Relaxed structures from a DFT study of As on Si's site at the stacking fault on (0001) in TaSi2 (P6222)

They can include metastable forms and reference structures, such as a clean host or a free molecule. Learned potentials proposed many of the starting structures, and made any amorphous part.

A guest at one site (AsSi95Ta48), relaxed in r2SCAN:
144
Lattice="9.5525 0 0 -4.7762 8.2727 0 -1.1941 2.0682 26.3505" pbc="T T T"
Si 1.134 0.655 1.038
Si 5.911 0.656 1.038
Ta -1.194 2.069 1.038
Ta 3.582 2.069 1.038
Si 1.253 3.483 1.038
Si 6.029 3.482 1.038
Si -1.254 4.792 1.038
Si 3.523 4.792 1.037
Ta -3.583 6.206 1.038
Ta 1.193 6.206 1.038
Si -1.135 7.619 1.038
Si 3.641 7.619 1.038
Si -0.002 1.309 3.223
Si 4.775 1.31 3.224
Si 2.388 2.826 3.223
Si 7.164 2.826 3.224
Ta -0.001 4.136 3.223
Ta 4.775 4.136 3.224
Si -2.39 5.447 3.224
Si 2.388 5.447 3.222
Si -0.001 6.962 3.223
Si 4.776 6.963 3.224
Ta -2.389 8.272 3.223
Ta 2.387 8.272 3.224
Si 3.639 0.654 5.409
Si 8.415 0.654 5.411
Ta 1.192 2.067 5.404
Ta 5.968 2.069 5.408
Si -1.256 3.482 5.41
Si 3.522 3.482 5.41
Si 1.252 4.796 5.405
Si 6.027 4.792 5.411
Ta -1.196 6.205 5.407
Ta 3.581 6.205 5.407
Si -3.642 7.617 5.41
Si 1.134 7.618 5.41
Si 1.129 0.66 7.592
Si 5.912 0.658 7.594
Ta 3.581 2.067 7.597
Ta 8.354 2.069 7.598
Si 1.235 3.483 7.575
Si 6.029 3.476 7.597
Si -1.257 4.795 7.593
Si 3.524 4.798 7.593
Ta 1.191 6.204 7.599
Ta 5.966 6.206 7.6
Si -1.138 7.614 7.594
Si 3.638 7.613 7.596
Si 2.338 2.837 9.721
Si -0.01 1.281 9.785
Si 4.782 1.274 9.777
Si 7.162 2.85 9.784
Ta -0.002 4.133 9.795
Ta 4.776 4.137 9.797
Si -2.385 5.426 9.775
Si 2.38 5.426 9.777
Si -0.003 6.987 9.781
Si 4.772 6.987 9.782
Ta -2.393 8.28 9.795
Ta 2.388 8.274 9.797
Ta 1.195 2.063 11.934
Ta 5.97 2.064 11.936
Ta -1.197 6.207 11.935
Ta 3.58 6.193 11.934
Si -1.205 3.335 11.986
As 3.568 3.335 11.971
Si 1.165 4.96 11.992
Si 6.015 4.957 11.98
Si -3.602 7.483 11.987
Si 1.189 7.484 11.987
Si -1.184 8.992 11.986
Si 3.591 9.065 11.989
Si 2.381 1.345 14.233
Si 7.172 1.353 14.229
Si 0.003 2.779 14.225
Ta 2.396 4.132 14.196
Ta 7.164 4.13 14.207
Si -0.001 5.493 14.23
Si 4.781 5.493 14.232
Si -2.39 6.917 14.227
Si 2.391 6.915 14.227
Ta -4.776 8.271 14.204
Ta 0.006 8.279 14.204
Si 4.808 2.77 14.283
Si -1.214 3.372 16.448
Si 5.998 4.902 16.449
Si -3.605 7.509 16.447
Si 1.175 7.51 16.449
Si -1.166 9.037 16.448
Si 3.612 9.037 16.447
Ta 1.197 2.072 16.493
Ta 5.981 2.065 16.505
Si 3.557 3.377 16.455
Si 1.22 4.902 16.453
Ta -1.191 6.206 16.49
Ta 3.584 6.204 16.492
Si 2.458 2.725 18.648
Ta 0.002 4.138 18.643
Ta 4.779 4.138 18.643
Si -2.453 5.549 18.645
Si 2.322 5.55 18.646
Si 0.071 6.863 18.645
Si 4.848 6.862 18.645
Ta -2.387 8.274 18.64
Ta 2.391 8.274 18.643
Si -4.841 9.686 18.645
Si -0.068 9.685 18.649
Si 7.24 2.726 18.651
Si -0.054 2.722 20.829
Si 4.722 2.723 20.83
Ta -2.385 4.139 20.833
Ta 2.39 4.137 20.832
Si 0.059 5.554 20.829
Si 4.835 5.553 20.829
Si -2.441 6.859 20.828
Si 2.334 6.859 20.83
Ta -4.774 8.274 20.832
Ta 0.002 8.274 20.832
Si -2.33 9.688 20.829
Si 2.447 9.689 20.83
Ta 1.195 2.069 23.02
Ta 5.972 2.069 23.021
Si -1.193 3.379 23.017
Si 3.583 3.379 23.017
Si 1.195 4.896 23.017
Si 5.971 4.896 23.017
Ta -1.193 6.205 23.02
Ta 3.584 6.205 23.02
Si -3.581 7.515 23.017
Si 1.196 7.516 23.017
Si -1.193 9.032 23.017
Si 3.583 9.032 23.017
Si 2.448 2.725 25.204
Si 7.224 2.725 25.204
Ta 0 4.138 25.203
Ta 4.776 4.138 25.203
Si 2.329 5.55 25.203
Si -2.447 5.55 25.204
Si 0.06 6.862 25.204
Si 4.836 6.862 25.204
Ta -2.388 8.274 25.203
Ta 2.388 8.274 25.203
Si -4.835 9.686 25.204
Si -0.059 9.686 25.204

A guest at one site (AsSi95Ta48), relaxed in r2SCAN:
144
Lattice="9.5525 0 0 -4.7762 8.2727 0 -1.1941 2.0682 26.3505" pbc="T T T"
Si 1.134 0.655 1.039
Si 5.911 0.655 1.039
Ta -1.195 2.069 1.038
Ta 3.582 2.069 1.038
Si 1.253 3.482 1.039
Si 6.029 3.482 1.039
Si -1.254 4.791 1.039
Si 3.523 4.791 1.039
Ta -3.583 6.205 1.039
Ta 1.194 6.205 1.039
Si -1.135 7.618 1.039
Si 3.641 7.618 1.039
Si -0.001 1.31 3.224
Si 4.775 1.31 3.224
Si 2.388 2.825 3.224
Si 7.165 2.826 3.224
Ta -0.001 4.135 3.224
Ta 4.776 4.135 3.224
Si -2.389 5.446 3.224
Si 2.387 5.446 3.224
Si 0 6.962 3.224
Si 4.776 6.962 3.224
Ta -2.389 8.271 3.224
Ta 2.387 8.272 3.224
Si 3.64 0.654 5.411
Si 8.416 0.654 5.411
Ta 1.193 2.068 5.406
Ta 5.97 2.068 5.406
Si -1.254 3.481 5.412
Si 3.523 3.481 5.411
Si 1.252 4.79 5.411
Si 6.028 4.791 5.411
Ta -1.195 6.204 5.407
Ta 3.581 6.204 5.407
Si -3.641 7.617 5.411
Si 1.135 7.616 5.409
Si 1.131 0.659 7.593
Si 5.914 0.655 7.589
Ta 3.581 2.067 7.598
Ta 8.356 2.068 7.598
Si 1.252 3.477 7.595
Si 6.029 3.478 7.595
Si -1.254 4.795 7.595
Si 3.522 4.794 7.596
Ta -3.583 6.205 7.6
Ta 1.195 6.203 7.599
Si -1.133 7.612 7.594
Si 3.641 7.612 7.595
Si -0.001 1.284 9.78
Si 4.787 1.289 9.764
Si 2.381 2.846 9.777
Si 7.163 2.849 9.78
Ta 0.001 4.135 9.794
Ta 4.775 4.132 9.797
Si -2.387 5.422 9.78
Si 2.388 5.419 9.781
Si 0.001 6.984 9.779
Si 4.77 6.986 9.78
Ta -2.392 8.27 9.786
Ta 2.389 8.272 9.793
Ta 1.19 2.068 11.935
Ta 5.97 2.061 11.935
Ta -1.195 6.21 11.934
Ta 3.578 6.203 11.938
Si -1.144 9.046 11.921
Si -1.208 3.345 11.979
Si 3.57 3.346 11.978
Si 1.205 4.928 11.985
Si 5.982 4.929 11.981
Si -3.602 7.468 11.975
Si 1.186 7.479 11.986
Si 3.594 9.065 11.984
Si 7.162 1.348 14.222
As 2.375 1.358 14.227
Si -0.052 2.816 14.225
Si 4.827 2.824 14.223
Ta 2.386 4.127 14.206
Ta 7.162 4.139 14.205
Si 0.005 5.505 14.222
Si 4.771 5.499 14.222
Si -2.397 6.857 14.223
Si 2.381 6.919 14.222
Ta -4.765 8.28 14.206
Ta -0.001 8.277 14.206
Si 1.217 4.902 16.447
Si 1.178 7.507 16.445
Si 3.607 9.04 16.448
Ta 1.19 2.074 16.493
Ta 5.972 2.064 16.49
Si -1.221 3.376 16.453
Si 3.56 3.381 16.454
Si 5.996 4.906 16.45
Ta -1.191 6.215 16.491
Ta 3.581 6.206 16.487
Si -3.615 7.497 16.458
Si -1.124 9.014 16.512
Si 2.453 2.726 18.648
Si 7.234 2.726 18.646
Ta 0.002 4.137 18.643
Ta 4.776 4.136 18.64
Si -2.455 5.549 18.646
Si 2.32 5.549 18.644
Si 0.072 6.86 18.647
Si 4.84 6.86 18.647
Ta -2.393 8.272 18.649
Ta 2.389 8.275 18.644
Si -4.847 9.685 18.645
Si -0.056 9.691 18.661
Si -0.056 2.722 20.83
Si 4.72 2.726 20.835
Ta -2.388 4.137 20.832
Ta 2.388 4.138 20.831
Si 0.056 5.552 20.83
Si 4.833 5.552 20.829
Si -2.445 6.857 20.832
Si 2.332 6.858 20.829
Ta -4.776 8.274 20.831
Ta 0 8.273 20.833
Si -2.331 9.69 20.831
Si 2.446 9.69 20.831
Ta 1.194 2.069 23.021
Ta 5.97 2.069 23.022
Si -1.194 3.379 23.018
Si 3.581 3.38 23.019
Si 1.194 4.895 23.017
Si 5.97 4.895 23.018
Ta -1.194 6.205 23.021
Ta 3.582 6.205 23.021
Si -3.583 7.516 23.017
Si 1.195 7.515 23.018
Si -1.194 9.031 23.018
Si 3.582 9.031 23.018
Si 2.447 2.724 25.205
Si 7.223 2.725 25.204
Ta -0.001 4.137 25.204
Ta 4.775 4.137 25.204
Si -2.448 5.55 25.204
Si 2.329 5.55 25.204
Si 0.059 6.861 25.204
Si 4.835 6.861 25.204
Ta -2.389 8.274 25.204
Ta 2.387 8.274 25.204
Si -4.836 9.686 25.205
Si -0.06 9.686 25.205

A guest at one site (AsSi95Ta48), relaxed in r2SCAN:
144
Lattice="9.5525 0 0 -4.7762 8.2727 0 -1.1941 2.0682 26.3505" pbc="T T T"
Si 1.136 0.656 1.036
Si 5.912 0.656 1.037
Ta -1.194 2.069 1.037
Ta 3.583 2.069 1.037
Si 1.253 3.482 1.037
Si 6.03 3.483 1.037
Si -1.252 4.792 1.037
Si 3.524 4.792 1.037
Ta -3.582 6.205 1.036
Ta 1.195 6.206 1.037
Si -1.133 7.619 1.036
Si 3.641 7.62 1.035
Si 0 1.311 3.222
Si 4.777 1.312 3.222
Si 2.39 2.827 3.221
Si 7.165 2.826 3.223
Ta 0 4.136 3.225
Ta 4.777 4.137 3.224
Si -2.387 5.446 3.222
Si 2.388 5.447 3.223
Si 0.001 6.963 3.223
Si 4.773 6.961 3.217
Ta -2.386 8.274 3.222
Ta 2.389 8.273 3.224
Si 3.644 0.654 5.409
Si 8.414 0.659 5.411
Ta 1.195 2.072 5.403
Ta 5.971 2.066 5.408
Si -1.252 3.481 5.414
Si 3.524 3.479 5.41
Si 1.253 4.795 5.41
Si 6.031 4.791 5.409
Ta -1.193 6.203 5.406
Ta 3.584 6.205 5.407
Si -3.638 7.604 5.393
Si 1.136 7.618 5.412
Si 1.179 0.63 7.532
Si 5.911 0.66 7.6
Ta 3.579 2.064 7.6
Ta 8.358 2.068 7.608
Si 1.26 3.486 7.593
Si 6.022 3.478 7.59
Si -1.252 4.795 7.596
Si 3.521 4.795 7.596
Ta -3.578 6.208 7.6
Ta 1.194 6.206 7.603
Si -1.125 7.608 7.599
Si 3.634 7.602 7.589
As -0.004 1.272 9.786
Si 4.775 1.278 9.785
Si 2.422 2.881 9.791
Si 7.125 2.881 9.78
Ta -0.001 4.132 9.798
Ta 4.774 4.139 9.798
Si -2.382 5.427 9.783
Si 2.381 5.428 9.785
Si 4.774 6.919 9.785
Si -0.001 6.986 9.786
Ta -2.388 8.27 9.799
Ta 2.391 8.268 9.8
Ta 1.195 2.068 11.931
Ta 5.967 2.064 11.939
Ta -1.195 6.204 11.936
Ta 3.577 6.21 11.939
Si -1.212 3.345 11.992
Si 3.574 3.346 11.996
Si 1.203 4.93 11.99
Si 5.98 4.931 11.99
Si -3.589 7.467 11.995
Si 1.174 7.475 11.988
Si -1.184 9.066 11.988
Si 3.547 9.054 12.058
Si 2.387 1.355 14.224
Si 7.153 1.357 14.242
Si 0.006 2.784 14.227
Si 4.774 2.78 14.228
Ta -2.388 4.135 14.206
Ta 2.387 4.137 14.208
Si 0 5.49 14.225
Si 4.777 5.491 14.226
Si -2.387 6.918 14.227
Si 2.382 6.915 14.23
Ta -4.774 8.269 14.214
Ta -0.002 8.271 14.21
Si -1.217 3.372 16.446
Si 3.558 3.373 16.445
Si 1.218 4.904 16.446
Si 5.995 4.903 16.445
Si -3.605 7.506 16.448
Si 1.169 7.507 16.448
Si -1.17 9.04 16.445
Si 3.608 9.039 16.448
Ta 1.195 2.069 16.491
Ta 5.97 2.07 16.493
Ta -1.193 6.205 16.492
Ta 3.583 6.206 16.492
Si 2.457 2.728 18.643
Si 7.234 2.727 18.644
Ta -0.001 4.138 18.639
Ta 4.776 4.138 18.639
Si -2.456 5.548 18.643
Si 2.32 5.548 18.643
Si 0.068 6.863 18.644
Si 4.845 6.863 18.644
Ta -2.389 8.274 18.64
Ta 2.388 8.274 18.639
Si -4.844 9.685 18.644
Si -0.069 9.684 18.644
Si -0.056 2.723 20.827
Si 4.721 2.723 20.827
Ta -2.387 4.138 20.83
Ta 2.389 4.138 20.83
Si 0.057 5.553 20.827
Si 4.834 5.553 20.827
Si -2.443 6.859 20.827
Si 2.333 6.859 20.826
Ta -4.775 8.274 20.83
Ta 0.001 8.274 20.83
Si -2.331 9.69 20.827
Si 2.445 9.69 20.826
Ta 1.195 2.07 23.018
Ta 5.971 2.069 23.018
Si -1.193 3.38 23.015
Si 3.583 3.38 23.015
Si 1.194 4.896 23.015
Si 5.971 4.896 23.015
Ta -1.194 6.206 23.018
Ta 3.583 6.206 23.018
Si -3.581 7.516 23.015
Si 1.195 7.516 23.015
Si -1.194 9.032 23.015
Si 3.582 9.032 23.015
Si 2.448 2.726 25.202
Si 7.224 2.726 25.201
Ta 0 4.138 25.202
Ta 4.776 4.138 25.202
Si -2.447 5.55 25.202
Si 2.329 5.55 25.202
Si 0.06 6.862 25.202
Si 4.836 6.862 25.202
Ta -2.388 8.274 25.202
Ta 2.388 8.274 25.202
Si -4.835 9.687 25.202
Si -0.059 9.687 25.202

A guest at one site (AsSi95Ta48), relaxed in r2SCAN:
144
Lattice="9.5525 0 0 -4.7762 8.2727 0 -1.1941 2.0682 26.3505" pbc="T T T"
Si 5.905 0.605 1.033
Si 1.133 0.655 1.039
Ta -1.194 2.071 1.04
Ta 3.582 2.069 1.039
Si 1.251 3.473 1.04
As 6.033 3.484 1.038
Si -1.193 4.827 1.039
Si 3.476 4.811 1.045
Ta -3.581 6.204 1.037
Ta 1.19 6.203 1.039
Si -1.144 7.621 1.037
Si 3.646 7.621 1.039
Si 0.006 1.304 3.227
Si 4.769 1.298 3.232
Si 2.39 2.824 3.229
Ta -0.001 4.128 3.229
Ta 4.774 4.138 3.222
Si -2.385 5.457 3.233
Si 2.38 5.452 3.236
Si 0.001 6.962 3.229
Si 4.777 6.961 3.225
Ta -2.39 8.272 3.224
Ta 2.39 8.277 3.229
Si 7.212 2.802 3.291
Si 3.636 0.651 5.417
Si 8.418 0.652 5.419
Ta 1.195 2.068 5.414
Ta 5.966 2.066 5.417
Si -1.241 3.487 5.435
Si 3.522 3.481 5.414
Si 1.252 4.789 5.419
Si 6.023 4.791 5.417
Ta -1.195 6.203 5.412
Ta 3.583 6.205 5.411
Si -3.642 7.618 5.415
Si 1.136 7.619 5.418
Si 1.132 0.658 7.602
Si 5.909 0.657 7.604
Ta 3.581 2.068 7.603
Ta 8.357 2.066 7.607
Si 1.254 3.475 7.604
Si 6.029 3.476 7.604
Si -1.256 4.799 7.609
Si 3.521 4.796 7.602
Ta 1.192 6.203 7.604
Ta 5.969 6.204 7.604
Si -1.136 7.612 7.603
Si 3.64 7.611 7.604
Si -0.001 1.285 9.786
Si 4.775 1.286 9.785
Si 2.387 2.848 9.786
Si 7.162 2.848 9.787
Ta -0.001 4.135 9.801
Ta 4.775 4.135 9.8
Si -2.391 5.422 9.787
Si 2.387 5.422 9.785
Si -0.002 6.985 9.787
Si 4.774 6.985 9.786
Ta -2.389 8.271 9.8
Ta 2.387 8.271 9.8
Ta 1.192 2.065 11.937
Ta 5.968 2.065 11.938
Ta -1.196 6.201 11.937
Ta 3.58 6.201 11.937
Si -1.206 3.34 11.99
Si 3.57 3.34 11.99
Si 1.205 4.928 11.99
Si 5.98 4.927 11.99
Si -3.594 7.476 11.99
Si 1.182 7.477 11.99
Si -1.184 9.064 11.99
Si 3.592 9.064 11.99
Si 2.39 1.352 14.223
Si 7.166 1.351 14.223
Si -0.002 2.782 14.223
Si 4.774 2.781 14.223
Ta -2.388 4.135 14.206
Ta 2.388 4.134 14.206
Si 0.002 5.488 14.223
Si 4.778 5.488 14.222
Si -2.39 6.918 14.223
Si 2.386 6.918 14.223
Ta -4.776 8.271 14.206
Ta 0 8.271 14.206
Si -1.217 3.37 16.442
Si 3.559 3.37 16.442
Si 1.219 4.903 16.441
Si 5.994 4.903 16.441
Si -3.606 7.506 16.442
Si 1.171 7.506 16.442
Si -1.169 9.04 16.441
Si 3.607 9.039 16.441
Ta 1.195 2.068 16.489
Ta 5.971 2.069 16.489
Ta -1.193 6.205 16.489
Ta 3.583 6.205 16.489
Si 2.457 2.728 18.639
Si 7.233 2.727 18.639
Ta -0.001 4.137 18.636
Ta 4.776 4.137 18.636
Si -2.457 5.546 18.637
Si 2.32 5.547 18.639
Si 0.069 6.864 18.639
Si 4.845 6.863 18.638
Ta -2.389 8.274 18.635
Ta 2.387 8.274 18.635
Si -4.845 9.684 18.639
Si -0.069 9.684 18.639
Si -0.057 2.722 20.823
Si 4.721 2.721 20.823
Ta -2.388 4.138 20.828
Ta 2.389 4.138 20.828
Si 0.057 5.553 20.822
Si 4.833 5.553 20.822
Si -2.441 6.855 20.817
Si 2.33 6.858 20.821
Ta -4.778 8.274 20.825
Ta 0 8.274 20.827
Si -2.331 9.691 20.821
Si 2.443 9.69 20.822
Ta 1.195 2.071 23.014
Ta 5.972 2.07 23.017
Si -1.194 3.38 23.014
Si 3.582 3.379 23.015
Si 1.19 4.893 23.012
Si 5.968 4.891 23.012
Ta -1.195 6.206 23.016
Ta 3.579 6.203 23.012
Si -3.571 7.524 22.994
Si 1.196 7.517 23.012
Si -1.195 9.033 23.01
Si 3.582 9.035 23.01
Si 4.838 6.914 25.138
Si 2.447 2.727 25.199
Si 7.223 2.725 25.204
Ta -0.001 4.137 25.204
Ta 4.776 4.135 25.206
Si -2.436 5.548 25.195
Si 2.316 5.551 25.196
Si 0.06 6.862 25.2
Ta -2.395 8.277 25.199
Ta 2.393 8.273 25.199
Si -4.837 9.695 25.202
Si -0.058 9.677 25.193

A guest at one site (AsSi95Ta48), relaxed in r2SCAN:
144
Lattice="9.5525 0 0 -4.7762 8.2727 0 -1.1941 2.0682 26.3505" pbc="T T T"
Si 1.135 0.656 1.038
Si 5.911 0.657 1.042
Ta -1.194 2.068 1.037
Ta 3.581 2.067 1.035
Si 1.242 3.48 1.046
Si 6.042 3.483 1.045
Si -1.254 4.792 1.041
Ta 1.2 6.208 1.042
Ta 5.965 6.205 1.042
Si -1.136 7.609 1.048
Si 3.643 7.627 1.039
Si 3.52 4.844 1.104
Si -0.001 1.311 3.227
Si 4.776 1.31 3.226
Si 2.391 2.821 3.229
Si 7.169 2.824 3.229
Ta 0.001 4.137 3.227
Ta 4.78 4.134 3.233
Si -2.39 5.448 3.229
Si 2.377 5.455 3.247
Si 0.001 6.963 3.231
Si 4.777 6.965 3.231
Ta -2.39 8.274 3.227
Ta 2.387 8.274 3.23
Si 3.64 0.654 5.416
Si 8.418 0.654 5.416
Ta 1.194 2.069 5.411
Ta 5.969 2.069 5.41
Si -1.253 3.482 5.417
Si 3.523 3.482 5.417
Si 1.249 4.788 5.422
Si 6.03 4.791 5.418
Ta -1.194 6.205 5.412
Ta 3.583 6.206 5.414
Si -3.639 7.619 5.417
Si 1.135 7.62 5.418
Si 1.134 0.659 7.601
Si 5.91 0.66 7.602
Ta -1.194 2.068 7.604
Ta 3.582 2.068 7.604
Si 1.254 3.475 7.604
Si 6.03 3.476 7.602
Si -1.254 4.796 7.602
Si 3.523 4.795 7.602
Ta -3.582 6.204 7.605
Ta 1.194 6.205 7.605
Si -1.134 7.613 7.602
Si 3.642 7.614 7.602
Si 0 1.286 9.784
Si 4.776 1.286 9.784
Si 2.387 2.849 9.786
Si 7.163 2.849 9.785
Ta 0 4.136 9.799
Ta 4.776 4.135 9.799
Si -2.388 5.423 9.784
Si 2.389 5.422 9.784
Si -0.001 6.985 9.786
Si 4.775 6.985 9.786
Ta -2.388 8.272 9.799
Ta 2.388 8.272 9.799
Ta 1.194 2.065 11.937
Ta 5.97 2.065 11.937
Ta -1.195 6.201 11.937
Ta 3.581 6.202 11.937
Si -1.205 3.341 11.989
Si 3.572 3.341 11.989
Si 1.206 4.928 11.989
Si 5.982 4.928 11.989
Si -3.593 7.477 11.989
Si 1.184 7.477 11.989
Si -1.183 9.064 11.989
Si 3.594 9.064 11.989
Si 2.391 1.352 14.221
Si 7.167 1.352 14.222
Si 0 2.781 14.222
Si 4.776 2.781 14.222
Ta -2.387 4.134 14.205
Ta 2.39 4.134 14.206
Si 0.003 5.488 14.221
Si 4.779 5.488 14.221
Si -2.389 6.917 14.222
Si 2.388 6.917 14.222
Ta -4.775 8.271 14.205
Ta 0.001 8.271 14.205
Si -1.216 3.369 16.441
Si 3.561 3.37 16.441
Si 1.22 4.902 16.44
Si 5.995 4.902 16.441
Si -3.604 7.506 16.441
Si 1.174 7.506 16.439
Si -1.169 9.039 16.44
Si 3.608 9.039 16.441
Ta 1.197 2.068 16.488
Ta 5.973 2.068 16.488
Ta -1.192 6.204 16.487
Ta 3.585 6.204 16.488
Si 2.458 2.725 18.637
Si 7.235 2.726 18.639
Ta 0.001 4.135 18.633
Ta 4.776 4.137 18.637
Si -2.457 5.546 18.637
Si 2.321 5.547 18.637
Si 0.071 6.867 18.633
Si 4.846 6.864 18.639
Ta -2.387 8.272 18.636
Ta 2.389 8.273 18.636
Si -4.843 9.682 18.638
Si -0.067 9.683 18.638
Si -0.057 2.72 20.82
Si 4.724 2.719 20.822
Ta 2.392 4.135 20.822
Ta 7.163 4.137 20.825
Si 0.045 5.557 20.804
Si 4.834 5.553 20.825
Si -2.444 6.856 20.82
Si 2.338 6.858 20.822
Ta -4.777 8.274 20.828
Ta 0 8.272 20.827
Si -2.332 9.69 20.822
Si 2.445 9.689 20.824
Ta 1.192 2.073 23.015
Ta 5.972 2.069 23.019
Si -1.201 3.373 23.015
Si 3.588 3.368 23.008
Si 1.147 4.872 22.95
Si 5.969 4.894 23.012
Ta -1.193 6.198 23.015
Ta 3.584 6.206 23.021
Si -3.574 7.521 23.006
Si 1.191 7.526 23.008
Si -1.194 9.032 23.012
Si 3.582 9.031 23.016
Si 2.453 2.675 25.209
Si 7.224 2.724 25.203
Ta -0.001 4.14 25.201
Ta 4.775 4.138 25.203
Si -2.445 5.541 25.201
As 2.326 5.552 25.203
Si -0.001 6.896 25.203
Si 4.881 6.881 25.197
Ta -2.385 8.272 25.202
Ta 2.386 8.273 25.204
Si -4.841 9.689 25.203
Si -0.05 9.689 25.205
